Relaxed structures: Fm-3m Al(100) on P63/mmc PtSn(10-10)

6 cells of Al(100) on 2 of PtSn(10-10), with [011] along [0001]; the film is strained by −2.2% and −2.8% in the plane and +2.9% along its normal. The learned potential PET-MAD placed the film on the substrate, for up to three pairs of terminations. DFT then relaxed up to 6 Å on each side of the interface, with the rest of the substrate held and the rest of the film rigid, and the same atoms of each slab alone.

The interface (Al36Pt16Sn16), relaxed in r2SCAN+rVV10:
68
Lattice="0 5.4663 0 -8.2561 0 0 0 0 38.4" pbc="T T F"
Sn -4.129 1.37 6.559
Sn -0.001 1.37 6.559
Pt -6.196 2.757 7.615
Pt -2.067 2.757 7.615
Pt -6.196 5.452 7.618
Pt -2.068 5.452 7.618
Sn -4.129 4.101 8.752
Sn -0.001 4.101 8.752
Sn -6.19 1.369 9.95
Sn -2.062 1.369 9.95
Pt -4.129 2.734 11.131
Pt -0.001 2.734 11.131
Pt -4.13 5.465 11.129
Pt -0.002 5.465 11.129
Sn -6.192 4.1 12.305
Sn -2.064 4.1 12.305
Sn -4.128 1.367 13.497
Sn 0 1.367 13.497
Pt -2.017 0.001 14.696
Pt -6.213 2.721 14.657
Pt -2.046 2.72 14.654
Pt -6.231 5.465 14.694
Sn -4.125 4.092 15.714
Sn 0 4.107 15.93
Sn -6.322 1.33 17.081
Sn -1.943 1.314 17.095
Pt -4.127 2.694 18.018
Pt -4.146 5.439 18.076
Pt -8.243 2.82 18.266
Pt -0.001 0.17 19.006
Sn -2.163 4.042 19.312
Sn -6.082 4.08 19.346
Al -4.29 1.325 20.116
Al -0.032 1.999 20.756
Al -8.062 4.806 21.437
Al -2.624 2.753 21.75
Al -2.622 0.02 21.762
Al -5.622 2.918 21.78
Al -6.894 1.292 23.457
Al -1.292 1.382 23.646
Al -4.132 1.351 23.665
Al -4.086 4.12 23.691
Al -1.302 4.104 23.718
Al -6.841 4.101 23.781
Al -8.214 0.006 25.739
Al -5.473 0.007 25.71
Al -2.709 0.001 25.732
Al -8.2 2.703 25.711
Al -5.464 2.718 25.738
Al -2.703 2.724 25.726
Al -6.838 1.357 27.745
Al -4.086 1.357 27.745
Al -1.334 1.357 27.745
Al -6.838 4.09 27.745
Al -4.086 4.09 27.745
Al -1.334 4.09 27.745
Al -8.216 2.722 29.804
Al -5.464 2.722 29.804
Al -2.712 2.722 29.804
Al -8.216 5.455 29.804
Al -5.464 5.455 29.804
Al -2.712 5.455 29.804
Al -6.839 1.354 31.87
Al -4.087 1.354 31.87
Al -1.335 1.354 31.87
Al -6.839 4.087 31.87
Al -4.087 4.087 31.87
Al -1.335 4.087 31.87

The strained slab of Fm-3m Al(100) alone (Al36), relaxed in r2SCAN+rVV10:
36
Lattice="0 5.4663 0 -8.2561 0 0 0 0 24" pbc="T T F"
Al -2.71 2.71 6.95
Al -8.214 5.443 6.95
Al -5.462 5.443 6.95
Al -2.71 5.443 6.95
Al -8.214 2.71 6.95
Al -5.462 2.71 6.95
Al -6.838 1.343 9.001
Al -4.086 1.343 9.001
Al -1.334 1.343 9.001
Al -6.838 4.076 9.001
Al -4.086 4.076 9.001
Al -1.334 4.076 9.001
Al -8.214 2.71 11.001
Al -5.462 2.71 11.001
Al -2.71 2.71 11.001
Al -8.214 5.443 11.001
Al -5.462 5.443 11.001
Al -2.71 5.443 11.001
Al -6.838 1.343 13.024
Al -4.086 1.343 13.024
Al -1.334 1.343 13.024
Al -6.838 4.076 13.024
Al -4.086 4.076 13.024
Al -1.334 4.076 13.024
Al -8.216 2.708 15.083
Al -5.464 2.708 15.083
Al -2.712 2.708 15.083
Al -8.216 5.441 15.083
Al -5.464 5.441 15.083
Al -2.712 5.441 15.083
Al -6.839 1.341 17.149
Al -4.087 1.341 17.149
Al -1.335 1.341 17.149
Al -6.839 4.074 17.149
Al -4.087 4.074 17.149
Al -1.335 4.074 17.149
